Relaxed structures: P4/nmm Ta2Se(001) on P4/ncc Sr3SiO5(101)

8 cells of Ta2Se(001) on 1 of Sr3SiO5(101), with [100] along [010]; the film is strained by +2.5% and −4.9% in the plane and +1.8% along its normal. The learned potential PET-MAD placed the film on the substrate, for up to three pairs of terminations. DFT then relaxed up to 6 Å on each side of the interface, with the rest of the substrate held and the rest of the film rigid, and the same atoms of each slab alone.

The interface (70 O, 32 Se, 14 Si, 42 Sr and 64 Ta atoms), relaxed in r2SCAN+rVV10:
222
Lattice="6.9025 0 0 0 12.8065 0 0 0 53.76" pbc="T T F"
O 3.534 3.871 7.362
O 4.79 8.494 7.603
O 1.488 1.2 7.734
Sr 1.462 4.569 7.888
O 2.409 6.963 8.193
Sr 4.686 11.008 8.236
O 5.939 0.323 8.354
Sr 3.76 1.854 8.432
Si 3.482 8.158 8.525
Si 0.165 1.524 8.597
O 6.424 3.02 8.579
O 2.616 9.567 8.732
Sr 4.738 5.146 8.77
Sr 0.108 8.036 8.793
Sr 1.379 11.719 9.003
O 6.867 5.875 9.835
O 3.454 12.253 9.84
O 4.155 7.676 9.958
O 2.54 3.96 10.088
O 0.629 1.247 10.168
O 5.985 10.261 10.154
Sr 2.205 6.45 11.021
Sr 5.593 0.062 11.073
O 4.439 2.294 11.153
O 0.827 8.516 11.158
Sr 0.039 3.459 11.287
Si 3.406 3.544 11.405
Sr 3.406 9.89 11.386
Si 0.044 9.915 11.45
O 1.066 11.172 11.535
O 4.243 4.891 11.807
Sr 5.581 6.952 11.813
Sr 2.171 0.564 11.865
O 2.375 3.058 12.577
O 3.451 7.875 12.732
O 6.178 9.651 12.873
O 4.176 12.027 12.895
O 0 0.997 13.036
O 1.076 5.813 13.191
Sr 4.731 1.924 13.962
O 6.178 3.948 13.967
Sr 1.28 8.327 13.962
Si 0 5.366 14.337
Sr 3.451 5.429 14.297
O 2.375 10.541 14.263
Si 3.451 11.769 14.337
O 5.826 6.595 14.412
Sr 0 11.706 14.378
O 2.726 0.381 14.708
Sr 1.28 2.405 14.713
Sr 4.731 8.808 14.713
O 4.527 11.322 15.484
O 3.451 3.332 15.639
O 0.725 5.108 15.78
O 2.726 7.484 15.802
O 0 9.26 15.943
O 5.826 1.27 16.098
Sr 5.623 3.784 16.869
Sr 2.172 10.187 16.869
O 0.725 12.211 16.874
Si 0 0.823 17.245
Sr 3.451 0.886 17.204
O 4.527 5.997 17.17
Si 3.451 7.226 17.245
O 1.076 2.051 17.319
Sr 0 7.163 17.285
Sr 2.172 4.265 17.62
O 4.176 8.644 17.615
Sr 5.623 10.668 17.62
O 2.375 6.779 18.391
O 3.451 11.595 18.546
O 6.178 0.565 18.687
O 4.176 2.941 18.709
O 0 4.717 18.85
O 1.076 9.534 19.005
Sr 4.731 5.644 19.776
O 6.178 7.668 19.781
Sr 1.28 12.048 19.776
O 2.375 1.454 20.077
Sr 3.451 9.15 20.111
Sr 0 2.62 20.192
Si 3.451 2.683 20.152
Si 0 9.086 20.152
O 5.826 10.315 20.226
O 2.726 4.101 20.522
Sr 1.28 6.125 20.527
Sr 4.731 12.528 20.527
O 4.527 2.236 21.298
O 3.451 7.052 21.453
O 0 0.253 21.587
O 0.725 8.828 21.594
O 2.726 11.204 21.616
O 5.814 4.921 22.02
Sr 2.175 1.1 22.638
Sr 5.656 7.481 22.625
O 0.866 3.192 22.684
Sr 3.384 4.617 23.04
O 4.542 9.691 22.987
Sr 6.851 11.017 23.027
Si 0.054 4.538 23.129
Si 3.507 10.95 23.051
O 1.04 5.84 23.197
O 4.305 12.354 23.311
Sr 5.681 1.648 23.404
Sr 2.18 8.047 23.414
O 4.099 6.722 24.195
O 0.651 0.3 24.273
O 2.534 10.598 24.333
O 6.346 4.181 24.612
O 3.471 2.208 24.676
O 0.022 8.468 24.806
Sr 4.864 9.108 25.597
O 2.8 4.968 25.66
Si 3.61 6.388 25.719
O 6.098 11.34 25.673
Sr 3.71 0.025 25.767
Sr 1.366 2.804 25.832
Si 0.065 12.751 25.761
O 2.626 7.673 26.045
O 5.973 1.214 26.066
Sr 0.453 6.197 26.075
Sr 1.261 9.895 26.341
Sr 4.853 3.582 26.438
O 4.955 6.314 26.595
O 1.395 12.577 26.657
O 0.668 4.032 27.729
Se 2.752 2.261 28.902
Se 6.119 8.745 28.938
Se 2.718 5.613 28.994
Se 2.636 8.746 29.049
Se 6.084 11.927 29.031
Se 5.996 2.235 29.078
Se 5.965 5.61 29.119
Se 2.658 11.9 29.069
Ta 0.91 3.933 29.866
Ta 4.325 3.937 30.248
Ta 0.921 0.736 30.259
Ta 4.345 0.693 30.325
Ta 0.898 7.121 30.261
Ta 4.35 7.174 30.33
Ta 0.899 10.341 30.278
Ta 4.392 10.328 30.277
Ta 2.605 2.35 31.866
Ta 6.103 2.351 31.884
Ta 2.61 5.518 31.873
Ta 6.108 5.514 31.895
Ta 2.631 8.738 31.913
Ta 6.091 8.734 31.906
Ta 2.635 11.933 31.915
Ta 6.093 11.938 31.908
Ta 0.91 0.73 33.451
Ta 4.361 0.73 33.451
Ta 0.91 3.932 33.451
Ta 4.361 3.932 33.451
Ta 0.91 7.134 33.451
Ta 4.361 7.134 33.451
Ta 0.91 10.335 33.451
Ta 4.361 10.335 33.451
Ta 2.636 2.332 35.097
Ta 6.087 2.332 35.097
Ta 2.636 5.534 35.097
Ta 6.087 5.534 35.097
Ta 2.636 8.735 35.097
Ta 6.087 8.735 35.097
Ta 2.636 11.937 35.097
Ta 6.087 11.937 35.097
Se 0.909 0.731 36.342
Se 4.36 0.731 36.342
Se 0.909 3.932 36.342
Se 4.36 3.932 36.342
Se 0.909 7.134 36.342
Se 4.36 7.134 36.342
Se 0.909 10.335 36.342
Se 4.36 10.335 36.342
Se 2.635 2.331 39.179
Se 6.086 2.331 39.179
Se 2.635 5.532 39.179
Se 6.086 5.532 39.179
Se 2.635 8.734 39.179
Se 6.086 8.734 39.179
Se 2.635 11.936 39.179
Se 6.086 11.936 39.179
Ta 0.91 0.73 40.423
Ta 4.361 0.73 40.423
Ta 0.91 3.932 40.423
Ta 4.361 3.932 40.423
Ta 0.91 7.133 40.423
Ta 4.361 7.133 40.423
Ta 0.91 10.335 40.423
Ta 4.361 10.335 40.423
Ta 2.636 2.331 42.07
Ta 6.087 2.331 42.07
Ta 2.636 5.532 42.07
Ta 6.087 5.532 42.07
Ta 2.636 8.734 42.07
Ta 6.087 8.734 42.07
Ta 2.636 11.936 42.07
Ta 6.087 11.936 42.07
Ta 0.912 0.731 43.61
Ta 4.363 0.731 43.61
Ta 0.912 3.932 43.61
Ta 4.363 3.932 43.61
Ta 0.912 7.134 43.61
Ta 4.363 7.134 43.61
Ta 0.912 10.335 43.61
Ta 4.363 10.335 43.61
Ta 2.634 2.328 45.233
Ta 6.085 2.328 45.233
Ta 2.634 5.53 45.233
Ta 6.085 5.53 45.233
Ta 2.634 8.731 45.233
Ta 6.085 8.731 45.233
Ta 2.634 11.933 45.233
Ta 6.085 11.933 45.233
Se 0.907 0.731 46.466
Se 4.359 0.731 46.466
Se 0.907 3.933 46.466
Se 4.359 3.933 46.466
Se 0.907 7.135 46.466
Se 4.359 7.135 46.466
Se 0.907 10.336 46.466
Se 4.359 10.336 46.466

The strained slab of P4/nmm Ta2Se(001) alone (32 Se and 64 Ta atoms), relaxed in r2SCAN+rVV10:
96
Lattice="6.9025 0 0 0 12.8065 0 0 0 30.72" pbc="T T F"
Se 2.686 2.348 6.61
Se 6.138 2.348 6.609
Se 2.686 5.55 6.61
Se 6.138 5.55 6.609
Se 2.686 8.751 6.609
Se 6.137 8.752 6.61
Se 2.686 11.954 6.61
Se 6.138 11.953 6.61
Ta 0.96 0.748 7.863
Ta 4.412 0.748 7.863
Ta 0.96 3.949 7.863
Ta 4.412 3.949 7.863
Ta 0.96 7.151 7.863
Ta 4.412 7.151 7.863
Ta 0.961 10.353 7.864
Ta 4.411 10.353 7.864
Ta 2.686 2.348 9.494
Ta 6.138 2.348 9.494
Ta 2.686 5.549 9.494
Ta 6.138 5.55 9.494
Ta 2.686 8.751 9.494
Ta 6.138 8.752 9.494
Ta 2.687 11.954 9.494
Ta 6.138 11.953 9.494
Ta 0.961 0.747 11.052
Ta 4.412 0.747 11.052
Ta 0.961 3.949 11.052
Ta 4.412 3.949 11.052
Ta 0.961 7.15 11.052
Ta 4.412 7.15 11.052
Ta 0.961 10.352 11.052
Ta 4.412 10.352 11.052
Ta 2.687 2.349 12.699
Ta 6.138 2.349 12.699
Ta 2.687 5.55 12.699
Ta 6.138 5.55 12.699
Ta 2.687 8.752 12.699
Ta 6.138 8.752 12.699
Ta 2.687 11.953 12.699
Ta 6.138 11.953 12.699
Se 0.96 0.747 13.944
Se 4.412 0.747 13.944
Se 0.96 3.949 13.944
Se 4.412 3.949 13.944
Se 0.96 7.151 13.944
Se 4.412 7.151 13.944
Se 0.96 10.352 13.944
Se 4.412 10.352 13.944
Se 2.686 2.347 16.78
Se 6.138 2.347 16.78
Se 2.686 5.549 16.78
Se 6.138 5.549 16.78
Se 2.686 8.751 16.78
Se 6.138 8.751 16.78
Se 2.686 11.952 16.78
Se 6.138 11.952 16.78
Ta 0.961 0.747 18.025
Ta 4.412 0.747 18.025
Ta 0.961 3.948 18.025
Ta 4.412 3.948 18.025
Ta 0.961 7.15 18.025
Ta 4.412 7.15 18.025
Ta 0.961 10.351 18.025
Ta 4.412 10.351 18.025
Ta 2.687 2.348 19.672
Ta 6.138 2.348 19.672
Ta 2.687 5.549 19.672
Ta 6.138 5.549 19.672
Ta 2.687 8.751 19.672
Ta 6.138 8.751 19.672
Ta 2.687 11.952 19.672
Ta 6.138 11.952 19.672
Ta 0.963 0.747 21.211
Ta 4.415 0.747 21.211
Ta 0.963 3.949 21.211
Ta 4.415 3.949 21.211
Ta 0.963 7.151 21.211
Ta 4.415 7.151 21.211
Ta 0.963 10.352 21.211
Ta 4.415 10.352 21.211
Ta 2.685 2.345 22.834
Ta 6.137 2.345 22.834
Ta 2.685 5.546 22.834
Ta 6.137 5.546 22.834
Ta 2.685 8.748 22.834
Ta 6.137 8.748 22.834
Ta 2.685 11.95 22.834
Ta 6.137 11.95 22.834
Se 0.959 0.748 24.068
Se 4.41 0.748 24.068
Se 0.959 3.95 24.068
Se 4.41 3.95 24.068
Se 0.959 7.151 24.068
Se 4.41 7.151 24.068
Se 0.959 10.353 24.068
Se 4.41 10.353 24.068

The interface (70 O, 32 Se, 14 Si, 42 Sr and 64 Ta atoms), relaxed in r2SCAN+rVV10:
222
Lattice="6.9025 0 0 0 12.8065 0 0 0 53.76" pbc="T T F"
O 0.039 10.204 7.415
O 4.913 7.38 7.499
O 1.435 1.945 7.607
Sr 4.877 10.963 7.899
Sr 1.24 4.508 8.146
O 6.032 0.419 8.192
O 2.392 6.673 8.16
Sr 0.262 8.153 8.268
O 6.032 3.084 8.407
Si 3.61 7.797 8.372
O 3.035 9.324 8.381
Si 0.074 1.722 8.479
Sr 3.732 1.694 8.616
Sr 1.332 11.625 8.574
Sr 4.837 5.219 8.88
O 3.433 12.399 9.582
O 2.819 3.827 9.826
O 0.006 5.536 9.937
O 4.115 7.47 9.915
O 0.599 1.483 10.026
O 5.654 10.284 10.216
Sr 2.15 6.468 10.941
O 0.731 8.526 10.883
Sr 5.641 12.787 10.936
Sr 3.366 9.832 11.098
O 4.463 2.217 11.155
O 0.984 11.162 11.229
Si 3.455 3.498 11.313
Si 6.835 9.906 11.267
Sr 6.849 3.432 11.412
Sr 2.138 0.495 11.676
O 4.251 4.858 11.716
Sr 5.6 7.003 11.715
O 2.375 3.058 12.46
O 3.451 7.875 12.615
O 6.178 9.651 12.756
O 4.176 12.027 12.778
O 0 0.997 12.919
O 1.076 5.813 13.074
Sr 4.731 1.924 13.845
Sr 1.28 8.327 13.845
O 6.178 3.948 13.85
O 2.375 10.541 14.146
Si 0 5.366 14.221
Sr 3.451 5.429 14.18
Si 3.451 11.769 14.221
O 5.826 6.595 14.295
Sr 0 11.706 14.261
O 2.726 0.381 14.591
Sr 1.28 2.405 14.596
Sr 4.731 8.808 14.596
O 4.527 11.322 15.367
O 3.451 3.332 15.522
O 0.725 5.108 15.663
O 2.726 7.484 15.685
O 0 9.26 15.826
O 5.826 1.27 15.981
Sr 5.623 3.784 16.752
Sr 2.172 10.187 16.752
O 0.725 12.211 16.757
Si 0 0.823 17.128
Sr 3.451 0.886 17.087
O 4.527 5.997 17.053
Si 3.451 7.226 17.128
O 1.076 2.051 17.202
Sr 0 7.163 17.168
Sr 2.172 4.265 17.503
O 4.176 8.644 17.498
Sr 5.623 10.668 17.503
O 2.375 6.779 18.274
O 3.451 11.595 18.429
O 6.178 0.565 18.57
O 4.176 2.941 18.592
O 0 4.717 18.733
O 1.076 9.534 18.888
Sr 4.731 5.644 19.659
O 6.178 7.668 19.664
Sr 1.28 12.048 19.659
O 2.375 1.454 19.96
Si 3.451 2.683 20.035
Si 0 9.086 20.035
Sr 3.451 9.15 19.994
Sr 0 2.62 20.075
O 5.826 10.315 20.109
O 2.726 4.101 20.405
Sr 1.28 6.125 20.41
Sr 4.731 12.528 20.41
O 4.527 2.236 21.181
O 3.451 7.052 21.336
O 6.901 0.243 21.511
O 0.725 8.828 21.477
O 2.726 11.204 21.499
O 5.797 4.904 21.93
Sr 2.185 1.068 22.507
O 0.867 3.192 22.591
Sr 5.623 7.5 22.559
Sr 3.366 4.579 22.894
Si 0.041 4.528 23.032
O 4.473 9.67 22.96
Si 3.445 10.942 22.951
Sr 6.87 11.009 23.024
O 1.016 5.84 23.112
Sr 5.656 1.612 23.29
Sr 2.202 8.049 23.308
O 4.271 12.326 23.257
O 2.318 10.612 24.079
O 4.089 6.569 24.162
O 0.721 0.499 24.256
O 3.464 2.361 24.453
O 6.367 4.168 24.539
O 0.013 8.439 24.653
Sr 1.398 2.747 25.539
Sr 4.829 9.181 25.59
O 6.336 11.408 25.59
Si 0.126 0.076 25.733
O 2.637 4.949 25.729
Si 3.558 6.325 25.696
Sr 0.334 6.348 25.761
Sr 3.716 12.722 25.753
O 5.902 1.266 25.984
O 2.61 7.638 25.958
Sr 4.745 3.51 26.245
Sr 1.378 9.898 26.268
O 4.893 6.157 26.599
O 1.418 0.199 26.697
O 3.558 10.647 26.857
Se 3.441 1.596 28.947
Se 6.89 4.768 28.944
Se 6.89 8.014 28.942
Se 3.44 11.136 28.937
Se 6.86 1.575 29.035
Se 3.401 4.791 29.035
Se 3.414 7.991 29.017
Se 6.853 11.199 29.032
Ta 1.694 3.175 30.242
Ta 5.161 6.394 30.236
Ta 1.731 12.77 30.242
Ta 5.148 3.186 30.257
Ta 1.686 6.397 30.251
Ta 1.722 9.622 30.261
Ta 5.124 9.61 30.256
Ta 5.109 12.771 30.26
Ta 3.418 1.589 31.881
Ta 6.877 1.58 31.882
Ta 3.424 4.79 31.881
Ta 6.874 4.789 31.87
Ta 3.426 7.986 31.888
Ta 6.872 7.99 31.872
Ta 3.419 11.199 31.909
Ta 6.874 11.195 31.89
Ta 1.697 3.187 33.438
Ta 5.149 3.187 33.438
Ta 1.697 6.389 33.438
Ta 5.149 6.389 33.438
Ta 1.697 9.591 33.438
Ta 5.149 9.591 33.438
Ta 1.697 12.792 33.438
Ta 5.149 12.792 33.438
Ta 3.423 1.587 35.085
Ta 6.874 1.587 35.085
Ta 3.423 4.789 35.085
Ta 6.874 4.789 35.085
Ta 3.423 7.99 35.085
Ta 6.874 7.99 35.085
Ta 3.423 11.192 35.085
Ta 6.874 11.192 35.085
Se 1.697 3.188 36.33
Se 5.148 3.188 36.33
Se 1.697 6.389 36.33
Se 5.148 6.389 36.33
Se 1.697 9.591 36.33
Se 5.148 9.591 36.33
Se 1.697 12.792 36.33
Se 5.148 12.792 36.33
Se 3.423 1.586 39.167
Se 6.874 1.586 39.167
Se 3.423 4.788 39.167
Se 6.874 4.788 39.167
Se 3.423 7.989 39.167
Se 6.874 7.989 39.167
Se 3.423 11.191 39.167
Se 6.874 11.191 39.167
Ta 1.697 3.187 40.411
Ta 5.149 3.187 40.411
Ta 1.697 6.388 40.411
Ta 5.149 6.388 40.411
Ta 1.697 9.59 40.411
Ta 5.149 9.59 40.411
Ta 1.697 12.792 40.411
Ta 5.149 12.792 40.411
Ta 3.424 1.586 42.058
Ta 6.875 1.586 42.058
Ta 3.424 4.788 42.058
Ta 6.875 4.788 42.058
Ta 3.424 7.989 42.058
Ta 6.875 7.989 42.058
Ta 3.424 11.191 42.058
Ta 6.875 11.191 42.058
Ta 1.7 3.188 43.597
Ta 5.151 3.188 43.597
Ta 1.7 6.389 43.597
Ta 5.151 6.389 43.597
Ta 1.7 9.591 43.597
Ta 5.151 9.591 43.597
Ta 1.7 12.792 43.597
Ta 5.151 12.792 43.597
Ta 3.422 1.583 45.221
Ta 6.873 1.583 45.221
Ta 3.422 4.785 45.221
Ta 6.873 4.785 45.221
Ta 3.422 7.987 45.221
Ta 6.873 7.987 45.221
Ta 3.422 11.188 45.221
Ta 6.873 11.188 45.221
Se 1.695 3.188 46.454
Se 5.146 3.188 46.454
Se 1.695 6.39 46.454
Se 5.146 6.39 46.454
Se 1.695 9.592 46.454
Se 5.146 9.592 46.454
Se 1.695 12.793 46.454
Se 5.146 12.793 46.454
